Relaxed crystal structures

Na3Tl2OsO6 (C2/m), relaxed in r2SCAN:
{"group": "C2/m", "cell": {"a": 5.677, "b": 10.502, "c": 6.001, "beta": 108.43}, "sites": [["Na", "2a", 0, 0, 0], ["Na", "4h", 0, 0.1671, 0.5], ["Tl", "4g", 0, 0.3302, 0], ["Os", "2d", 0, 0.5, 0.5], ["O", "4i", 0.2979, 0, 0.7094], ["O", "8j", 0.2056, 0.3731, 0.6879]]}

Na3Ni2CoO6 (C2/m), relaxed in r2SCAN:
{"group": "C2/m", "cell": {"a": 5.187, "b": 8.557, "c": 5.505, "beta": 109.66}, "sites": [["Co", "2a", 0, 0, 0], ["Ni", "4g", 0, 0.332, 0], ["Na", "2d", 0, 0.5, 0.5], ["Na", "4h", 0, 0.1673, 0.5], ["O", "4i", 0.7339, 0, 0.1822], ["O", "8j", 0.2165, 0.1676, 0.1989]]}

Na3Co2FeO6 (C2/m), relaxed in r2SCAN:
{"group": "C2/m", "cell": {"a": 5.059, "b": 8.762, "c": 5.51, "beta": 107.86}, "sites": [["Fe", "2a", 0, 0, 0], ["Co", "4g", 0, 0.3333, 0], ["Na", "2d", 0, 0.5, 0.5], ["Na", "4h", 0, 0.1666, 0.5], ["O", "4i", 0.7195, 0, 0.1959], ["O", "8j", 0.238, 0.173, 0.1951]]}

Na3Co2AlO6 (C2/m), relaxed in r2SCAN:
{"group": "C2/m", "cell": {"a": 4.972, "b": 8.611, "c": 5.474, "beta": 107.6}, "sites": [["Al", "2a", 0, 0, 0], ["Co", "4g", 0, 0.3334, 0], ["Na", "2d", 0, 0.5, 0.5], ["Na", "4h", 0, 0.1698, 0.5], ["O", "4i", 0.7331, 0, 0.1914], ["O", "8j", 0.2288, 0.1653, 0.1907]]}

Na3CoAl2O6 (C2/m), relaxed in r2SCAN:
{"group": "C2/m", "cell": {"a": 4.963, "b": 8.594, "c": 5.511, "beta": 107.44}, "sites": [["Co", "2a", 0, 0, 0], ["Al", "4g", 0, 0.3332, 0], ["Na", "2d", 0, 0.5, 0.5], ["Na", "4h", 0, 0.1637, 0.5], ["O", "4i", 0.7266, 0, 0.1902], ["O", "8j", 0.2319, 0.1684, 0.1908]]}

Na3Co2SiO6 (C2/m), relaxed in r2SCAN:
{"group": "C2/m", "cell": {"a": 5.14, "b": 8.701, "c": 5.529, "beta": 108.18}, "sites": [["Si", "2a", 0, 0, 0], ["Co", "4g", 0, 0.3403, 0], ["Na", "2d", 0, 0.5, 0.5], ["Na", "4h", 0, 0.1735, 0.5], ["O", "4i", 0.7692, 0, 0.1962], ["O", "8j", 0.2121, 0.1499, 0.1918]]}

Na3Co2SiO6 (C2/m), relaxed in r2SCAN:
{"group": "C2/m", "cell": {"a": 5.06, "b": 8.521, "c": 5.494, "beta": 108.9}, "sites": [["Si", "2a", 0, 0, 0], ["Co", "4g", 0, 0.3317, 0], ["Na", "2d", 0, 0.5, 0.5], ["Na", "4h", 0, 0.1733, 0.5], ["O", "4i", 0.7524, 0, 0.184], ["O", "8j", 0.2104, 0.1543, 0.1925]]}

Na3NiCo2O6 (C2/m), relaxed in r2SCAN:
{"group": "C2/m", "cell": {"a": 5.077, "b": 8.614, "c": 5.459, "beta": 108.65}, "sites": [["Ni", "2a", 0, 0, 0], ["Co", "4g", 0, 0.3346, 0], ["Na", "2d", 0, 0.5, 0.5], ["Na", "4h", 0, 0.1658, 0.5], ["O", "4i", 0.7164, 0, 0.2001], ["O", "8j", 0.2335, 0.166, 0.1873]]}

Na3Co2AlO6 (P-3m1), relaxed in r2SCAN:
{"group": "P-3m1", "cell": {"a": 2.876, "c": 15.606}, "sites": [["Al", "1a", 0, 0, 0], ["Co", "2d", "1/3", "2/3", 0.6655], ["Na", "1b", 0, 0, 0.5], ["Na", "2d", "1/3", "2/3", 0.169], ["O", "2c", 0, 0, 0.2714], ["O", "2d", "1/3", "2/3", 0.936], ["O", "2d", "1/3", "2/3", 0.3976]]}
